Relaxed structures: F-43m InAs(110) on P3221 SiO2(10-11)

4 cells of InAs(110) on 3 of SiO2(10-11), with [1-1-2] along [2-1-1-3]; the film is strained by −1.9% and −2.7% in the plane and +1.9% along its normal. The learned potential PET-MAD placed the film on the substrate, for up to three pairs of terminations. DFT then relaxed up to 6 Å on each side of the interface, with the rest of the substrate held and the rest of the film rigid, and the same atoms of each slab alone.

The interface (44 As, 44 In, 108 O and 54 Si atoms), relaxed in r2SCAN+rVV10:
250
Lattice="2.437 6.8404 0 -12.185 6.8404 0 0 0 56" pbc="T T F"
O -8.968 6.982 6.673
O -4.094 6.982 6.673
O 0.78 6.982 6.673
O -6.569 5.485 6.819
O -1.694 5.485 6.819
O -9.005 12.325 6.819
Si -7.606 6.693 7.283
Si -2.732 6.693 7.283
Si 2.142 6.693 7.283
O -3.172 3.316 7.405
O -10.483 10.157 7.405
O -5.609 10.157 7.405
Si -6.869 4.304 7.862
Si -1.995 4.304 7.862
Si -9.306 11.144 7.862
O -11.675 7.887 8.017
O -6.801 7.887 8.017
O -1.927 7.887 8.017
Si -4.204 2.579 8.41
Si 0.67 2.579 8.41
O -5.615 3.442 8.427
O -0.741 3.442 8.427
Si -6.641 9.419 8.41
O -8.052 10.282 8.427
O -7.765 5.482 8.861
O -2.891 5.482 8.861
O -10.202 12.323 8.861
O -3.419 2.608 9.859
O -10.73 9.449 9.859
O -5.856 9.449 9.859
O -8.772 7.538 10.23
O -3.898 7.538 10.23
O 0.976 7.538 10.23
Si -8.576 5.924 10.252
Si -3.702 5.924 10.252
Si 1.172 5.924 10.252
O -5.158 5.261 10.453
O -0.284 5.261 10.453
O -7.595 12.101 10.453
Si -2.355 1.904 10.87
Si -9.666 8.745 10.87
Si -4.792 8.745 10.87
O -1.33 3.045 11.448
O -7.618 5.372 11.427
O -2.744 5.372 11.427
O -8.641 9.886 11.448
O -3.767 9.886 11.448
O -10.055 12.213 11.427
Si -6.179 4.657 11.575
Si -1.305 4.657 11.575
Si -8.616 11.497 11.575
O -10.51 8.105 12.085
O -5.636 8.105 12.085
O -0.762 8.105 12.085
O -5.636 5.041 13.043
O -0.762 5.041 13.043
O -8.073 11.881 13.043
Si -11.053 8.488 13.553
Si -6.179 8.488 13.553
Si -1.305 8.488 13.553
O -0.345 1.033 13.748
O -3.767 3.26 13.68
O 1.107 3.26 13.68
O -7.656 7.874 13.748
O -2.782 7.874 13.748
O -6.204 10.1 13.68
Si -4.701 4.455 14.225
Si 0.173 4.455 14.225
Si -7.138 11.295 14.225
O -10.093 7.877 14.702
O -5.219 7.877 14.702
O -0.345 7.877 14.702
O -8.641 5.65 14.77
O -3.767 5.65 14.77
O 1.107 5.65 14.77
Si -8.616 7.262 14.897
Si -3.742 7.262 14.897
Si 1.132 7.262 14.897
O -5.636 3.869 15.407
O -0.762 3.869 15.407
O -8.073 10.709 15.407
O -0.762 0.805 16.365
O -8.073 7.645 16.365
O -3.199 7.645 16.365
Si -6.179 4.253 16.875
Si -1.305 4.253 16.875
Si -8.616 11.093 16.875
O -6.204 5.864 17.002
O -1.33 5.864 17.002
O -8.641 12.705 17.002
O -2.782 3.638 17.07
O -10.093 10.478 17.07
O -5.219 10.478 17.07
Si -12.012 7.059 17.547
Si -7.138 7.059 17.547
Si -2.264 7.059 17.547
O -5.219 3.641 18.023
O -0.345 3.641 18.023
O -7.656 10.481 18.023
O -11.078 8.255 18.091
O -6.204 8.255 18.091
O -1.33 8.255 18.091
Si -3.742 3.026 18.218
Si -11.053 9.866 18.218
Si -6.179 9.866 18.218
O -8.073 6.474 18.728
O -3.199 6.474 18.728
O 1.675 6.474 18.728
O -3.199 3.41 19.686
O -10.51 10.25 19.686
O -5.636 10.25 19.686
Si 1.111 6.796 20.215
Si -8.577 6.908 20.188
Si -3.65 6.866 20.231
O -8.558 8.523 20.27
O -3.658 8.489 20.284
O -1.544 1.542 20.437
O -10.064 6.345 20.391
O -0.276 6.013 20.463
O -5.132 6.281 20.458
Si -9.494 9.71 20.825
Si -4.618 9.677 20.792
Si -2.428 2.779 20.972
O -7.612 6.279 21.31
O 2.154 6.289 21.328
O -8.547 10.919 21.302
O -6.145 4.038 21.35
O -2.67 6.296 21.392
O -1.464 3.934 21.541
Si -6.149 5.649 21.542
Si -8.562 12.52 21.526
Si -1.263 5.531 21.657
O -5.567 9.068 21.944
O -10.378 9.124 22.054
O -3.393 2.271 22.207
O -10.464 6.043 22.999
O -5.713 5.988 23.039
O -0.658 5.832 23.134
Si -6.147 9.625 23.324
O -6.045 11.225 23.439
O -7.67 9.158 23.529
Si -10.78 9.704 23.502
O -10.572 11.303 23.464
Si -3.72 2.705 23.748
O -0.154 2.612 23.838
O -3.819 4.304 23.781
Si -9.362 5.58 24.083
Si 0.637 5.605 24.109
O 1.488 6.996 24.082
Si -4.836 5.473 24.293
O -8.371 6.801 24.396
O -2.63 8.948 24.419
O -5.264 8.992 24.503
O -3.836 6.72 24.638
Si -1.015 1.613 24.741
Si -8.425 8.372 24.744
O -9.952 8.956 24.68
O -2.546 2.166 24.759
Si -3.946 8.264 25.051
O -7.686 12.007 25.436
O -5.736 5.056 25.539
O 0.34 5.216 25.634
As -0.368 1.318 26.999
As -2.461 4.905 26.968
In -7.334 8.851 26.987
As -8.011 11.438 27.106
In 1.67 5.583 27.173
As -4.804 8.181 27.281
In -4.937 5.534 27.398
In -2.609 2.477 27.668
In -9.007 5.658 29.142
As -8.716 8.249 29.197
In -11.188 9.062 29.192
As -6.506 4.858 29.349
In -1.704 5.514 29.358
As 0.796 4.78 29.466
As -1.516 8.129 29.507
In -3.891 9.135 29.498
As -0.214 1.379 31.43
In -5.287 5.637 31.523
As -5.221 8.229 31.547
In -7.696 9.043 31.5
As -7.588 11.652 31.452
In -2.689 2.188 31.596
As -2.828 4.781 31.585
In -10.052 12.458 31.555
As -6.412 4.793 33.712
As 0.899 4.793 33.712
In -8.882 5.613 33.712
In -1.571 5.613 33.712
As -8.849 8.214 33.712
As -1.538 8.214 33.712
In -11.319 9.033 33.712
In -4.008 9.033 33.712
As -0.319 1.373 35.906
In -2.789 2.193 35.906
As -2.756 4.793 35.906
In -5.226 5.613 35.906
As -5.193 8.214 35.906
In -7.663 9.033 35.906
As -7.63 11.634 35.906
In -10.1 12.453 35.906
As -6.412 4.793 38.1
As 0.899 4.793 38.1
In -8.882 5.613 38.099
In -1.571 5.613 38.099
As -8.849 8.214 38.1
As -1.538 8.214 38.1
In -11.319 9.033 38.099
In -4.008 9.033 38.099
As -0.319 1.373 40.293
In -2.789 2.193 40.293
As -2.756 4.793 40.293
In -5.226 5.613 40.293
As -5.193 8.214 40.293
In -7.663 9.033 40.293
As -7.63 11.634 40.293
In -10.1 12.453 40.293
As -6.412 4.793 42.487
As 0.899 4.793 42.487
In -8.882 5.613 42.487
In -1.571 5.613 42.487
As -8.849 8.214 42.487
As -1.538 8.214 42.487
In -11.319 9.033 42.487
In -4.008 9.033 42.487
In -2.761 2.203 44.64
In -5.198 5.623 44.64
In -7.635 9.043 44.64
In -10.072 12.463 44.64
As -0.283 1.386 44.707
As -2.72 4.807 44.707
As -5.157 8.227 44.707
As -7.594 11.647 44.707
As -6.403 4.783 46.828
As 0.908 4.783 46.828
As -8.84 8.203 46.828
As -1.529 8.203 46.828
In -8.879 5.602 46.961
In -1.568 5.602 46.961
In -11.316 9.022 46.961
In -4.005 9.022 46.961
In -2.409 2.441 48.589
In -4.846 5.862 48.589
In -7.284 9.282 48.589
In -9.72 12.702 48.589
As -0.116 1.495 49.335
As -2.553 4.916 49.335
As -4.99 8.336 49.335
As -7.427 11.756 49.335

The strained slab of F-43m InAs(110) alone (44 As and 44 In atoms), relaxed in r2SCAN+rVV10:
88
Lattice="2.437 6.8404 0 -12.185 6.8404 0 0 0 35.84" pbc="T T F"
As -0.143 1.501 6.676
As -2.58 4.921 6.676
As -5.016 8.341 6.676
As -7.454 11.761 6.676
In -2.432 2.448 7.426
In -4.869 5.869 7.426
In -7.305 9.289 7.425
In -9.743 12.709 7.426
In -8.903 5.602 9.04
In -1.593 5.602 9.04
In -11.341 9.022 9.04
In -4.03 9.022 9.04
As -6.424 4.787 9.195
As 0.887 4.788 9.195
As -8.861 8.208 9.195
As -1.55 8.208 9.195
As -0.299 1.397 11.307
As -2.736 4.817 11.307
As -5.173 8.237 11.307
As -7.61 11.657 11.306
In -2.779 2.211 11.376
In -5.216 5.631 11.376
In -7.653 9.051 11.376
In -10.09 12.472 11.376
As -6.428 4.799 13.531
As 0.883 4.799 13.531
In -8.898 5.618 13.531
In -1.587 5.618 13.531
As -8.865 8.219 13.531
As -1.554 8.219 13.531
In -11.335 9.038 13.531
In -4.024 9.038 13.531
As -0.335 1.378 15.725
In -2.805 2.198 15.725
As -2.772 4.799 15.725
In -5.242 5.618 15.725
As -5.209 8.219 15.725
In -7.679 9.038 15.725
As -7.646 11.639 15.725
In -10.116 12.458 15.725
As -6.428 4.799 17.919
As 0.883 4.799 17.919
In -8.898 5.618 17.919
In -1.587 5.618 17.919
As -8.865 8.219 17.919
As -1.554 8.219 17.919
In -11.335 9.038 17.919
In -4.024 9.038 17.919
As -0.335 1.378 20.113
In -2.805 2.198 20.112
As -2.772 4.799 20.113
In -5.242 5.618 20.112
As -5.209 8.219 20.113
In -7.679 9.038 20.112
As -7.646 11.639 20.113
In -10.116 12.458 20.112
As -6.428 4.799 22.306
As 0.883 4.799 22.306
In -8.898 5.618 22.306
In -1.587 5.618 22.306
As -8.865 8.219 22.306
As -1.554 8.219 22.306
In -11.335 9.038 22.306
In -4.024 9.038 22.306
As -0.299 1.392 24.526
In -2.777 2.208 24.459
As -2.736 4.812 24.526
In -5.214 5.628 24.459
As -5.173 8.232 24.526
In -7.651 9.048 24.459
As -7.61 11.652 24.526
In -10.088 12.468 24.459
As -6.419 4.788 26.648
As 0.892 4.788 26.648
As -8.856 8.208 26.648
As -1.545 8.208 26.648
In -8.895 5.607 26.781
In -1.584 5.607 26.781
In -11.332 9.027 26.781
In -4.021 9.027 26.781
In -2.425 2.447 28.408
In -4.862 5.867 28.408
In -7.299 9.287 28.408
In -9.736 12.707 28.408
As -0.132 1.501 29.154
As -2.569 4.921 29.154
As -5.006 8.341 29.154
As -7.443 11.761 29.154

The interface (44 As, 44 In, 108 O and 54 Si atoms), relaxed in r2SCAN+rVV10:
250
Lattice="2.437 6.8404 0 -12.185 6.8404 0 0 0 57.6" pbc="T T F"
O -0.618 2.595 6.92
O -7.929 9.435 6.92
O -3.055 9.435 6.92
Si -1.241 3.105 8.213
Si -8.552 9.945 8.213
Si -3.678 9.945 8.213
O -6.097 4.836 8.413
O -1.223 4.836 8.413
O -8.534 11.677 8.413
O -2.802 2.795 8.601
O -10.113 9.635 8.601
O -5.239 9.635 8.601
Si -6.719 5.871 9.376
Si -1.845 5.871 9.376
Si -9.156 12.712 9.376
O -11.034 7.322 9.471
O -6.16 7.322 9.471
O -1.286 7.322 9.471
O -0.416 2.668 9.609
O -7.727 9.509 9.609
O -2.853 9.509 9.609
Si -3.779 2.146 9.662
Si -11.091 8.986 9.662
Si -6.216 8.986 9.662
O -8.015 5.514 10.218
O -3.141 5.514 10.218
O 1.733 5.514 10.218
O -3.243 2.411 11.17
O -10.554 9.251 11.17
O -5.68 9.251 11.17
Si -8.625 5.906 11.692
Si -3.751 5.906 11.692
Si 1.123 5.906 11.692
O -5.261 5.304 11.787
O -0.387 5.304 11.787
O -8.641 7.499 11.795
O -3.767 7.499 11.795
O 1.107 7.499 11.795
O -7.698 12.145 11.787
Si -2.279 1.862 12.321
Si -9.59 8.702 12.321
Si -4.716 8.702 12.321
O -7.673 5.252 12.807
O -2.799 5.252 12.807
O -10.11 12.092 12.807
O -1.33 3.045 12.866
O -8.641 9.886 12.866
O -3.767 9.886 12.866
Si -6.179 4.657 12.993
Si -1.305 4.657 12.993
Si -8.616 11.497 12.993
O -10.51 8.105 13.503
O -5.636 8.105 13.503
O -0.762 8.105 13.503
O -5.636 5.041 14.461
O -0.762 5.041 14.461
O -8.073 11.881 14.461
Si -11.053 8.488 14.971
Si -6.179 8.488 14.971
Si -1.305 8.488 14.971
O -3.767 3.26 15.098
O 1.107 3.26 15.098
O -6.204 10.1 15.098
O -0.345 1.033 15.166
O -7.656 7.874 15.166
O -2.782 7.874 15.166
Si -4.701 4.455 15.643
Si 0.173 4.455 15.643
Si -7.138 11.295 15.643
O -10.093 7.877 16.12
O -5.219 7.877 16.12
O -0.345 7.877 16.12
O -8.641 5.65 16.188
O -3.767 5.65 16.188
O 1.107 5.65 16.188
Si -8.616 7.262 16.315
Si -3.742 7.262 16.315
Si 1.132 7.262 16.315
O -5.636 3.869 16.825
O -0.762 3.869 16.825
O -8.073 10.709 16.825
O -0.762 0.805 17.783
O -8.073 7.645 17.783
O -3.199 7.645 17.783
Si -6.179 4.253 18.293
Si -1.305 4.253 18.293
Si -8.616 11.093 18.293
O -6.204 5.864 18.419
O -1.33 5.864 18.419
O -8.641 12.705 18.419
O -2.782 3.638 18.488
O -10.093 10.478 18.488
O -5.219 10.478 18.488
Si -12.012 7.059 18.965
Si -7.138 7.059 18.965
Si -2.264 7.059 18.965
O -5.219 3.641 19.441
O -0.345 3.641 19.441
O -7.656 10.481 19.441
O -11.078 8.255 19.509
O -6.204 8.255 19.509
O -1.33 8.255 19.509
Si -3.742 3.026 19.636
Si -11.053 9.866 19.636
Si -6.179 9.866 19.636
O -8.073 6.474 20.146
O -3.199 6.474 20.146
O 1.675 6.474 20.146
O -3.199 3.41 21.104
O -10.51 10.25 21.104
O -5.636 10.25 21.104
Si -3.66 6.929 21.614
O -3.632 8.543 21.634
O -1.183 1.685 21.658
Si -8.578 6.764 21.676
Si 1.287 6.902 21.671
O -5.134 6.387 21.896
O -8.886 8.337 21.906
O -9.909 5.902 21.957
O -0.179 6.371 22.059
Si -2.134 2.871 22.197
Si -4.569 9.723 22.193
Si -9.776 9.599 22.385
O -6.049 4.076 22.654
O -1.212 4.095 22.666
O -2.695 6.318 22.736
O -7.498 6.298 22.781
O -9.872 13.174 22.787
Si -6.045 5.647 23
Si -1.257 5.664 23.026
O -8.819 10.742 22.981
Si -8.533 12.32 23.107
O -2.97 2.302 23.448
O -5.452 9.156 23.417
O -10.905 9.18 23.471
O -5.481 5.8 24.508
O -1.029 5.863 24.604
O -7.98 12.567 24.621
Si -5.932 9.694 24.849
Si -3.468 2.681 24.923
O -2.612 9.216 24.999
O -5.682 11.289 25
Si -11.268 9.215 25.052
O -7.482 9.439 25.092
O -3.347 4.282 25.202
O -0.087 1.171 25.412
O -8.306 7.019 25.397
O 0.092 3.692 25.503
Si -4.346 5.523 25.642
Si -9.082 5.634 25.568
O -3.42 6.868 25.676
O -9.889 9.08 25.848
Si -0.379 5.171 25.919
O -2.627 1.773 25.964
Si -8.392 8.502 26.049
O -5.072 8.905 25.961
O 0.94 6.058 26.141
Si -3.526 8.428 26.056
Si -1.355 0.817 26.353
O -7.897 8.45 27.545
O -3.043 8.81 27.553
O -1.164 0.933 27.938
As -1.645 5.246 28.029
As -9.42 5.3 27.956
In -4.385 5.609 28.231
As -10.806 9.359 28.616
In -6.599 9.616 28.628
In -11.426 6.878 28.858
As -4.245 8.301 28.86
In -1.14 2.852 28.989
In -7.918 6.185 30.283
In -0.44 6.2 30.346
As -5.462 5.196 30.573
As -2.872 1.951 30.721
In -2.943 9.458 30.831
As -10.126 12.378 30.786
As -7.605 8.739 30.867
In -9.979 9.769 30.953
As -8.899 5.424 32.739
As -1.606 5.407 32.706
In -4.143 6.057 32.793
In -1.698 2.802 32.904
As -11.392 8.873 32.943
As -4.088 8.661 32.995
In -6.467 9.667 32.991
In -8.931 13.126 32.967
As -2.854 1.944 35.077
As -5.291 5.364 35.077
In -7.761 6.183 35.077
In -0.45 6.183 35.077
As -7.728 8.784 35.077
In -10.198 9.604 35.077
In -2.887 9.604 35.077
As -10.165 12.204 35.077
In -1.669 2.763 37.27
As -8.947 5.364 37.271
As -1.636 5.364 37.271
In -4.106 6.183 37.27
As -11.384 8.784 37.271
As -4.073 8.784 37.271
In -6.543 9.604 37.27
In -8.98 13.024 37.27
As -2.854 1.944 39.464
As -5.291 5.364 39.464
In -7.761 6.183 39.464
In -0.45 6.183 39.464
As -7.728 8.784 39.464
In -10.198 9.604 39.464
In -2.887 9.604 39.464
As -10.165 12.204 39.464
In -1.669 2.763 41.658
As -8.947 5.364 41.658
As -1.636 5.364 41.658
In -4.106 6.183 41.658
As -11.384 8.784 41.658
As -4.073 8.784 41.658
In -6.543 9.604 41.658
In -8.98 13.024 41.658
As -2.854 1.944 43.852
As -5.291 5.364 43.852
In -7.761 6.183 43.852
In -0.45 6.183 43.852
As -7.728 8.784 43.852
In -10.198 9.604 43.852
In -2.887 9.604 43.852
As -10.165 12.204 43.852
In -1.64 2.773 46.005
In -4.077 6.193 46.005
In -6.514 9.614 46.005
In -8.951 13.034 46.005
As -8.911 5.377 46.072
As -1.6 5.377 46.072
As -11.348 8.797 46.072
As -4.037 8.797 46.072
As -2.846 1.933 48.193
As -5.283 5.353 48.193
As -7.72 8.773 48.193
As -10.157 12.193 48.193
In -7.759 6.172 48.326
In -0.448 6.172 48.326
In -10.196 9.592 48.326
In -2.885 9.592 48.326
In -1.289 3.012 49.954
In -11.037 6.432 49.954
In -3.726 6.432 49.954
In -6.163 9.852 49.954
As -8.744 5.486 50.7
As -1.433 5.486 50.7
As -11.181 8.906 50.7
As -3.87 8.906 50.7
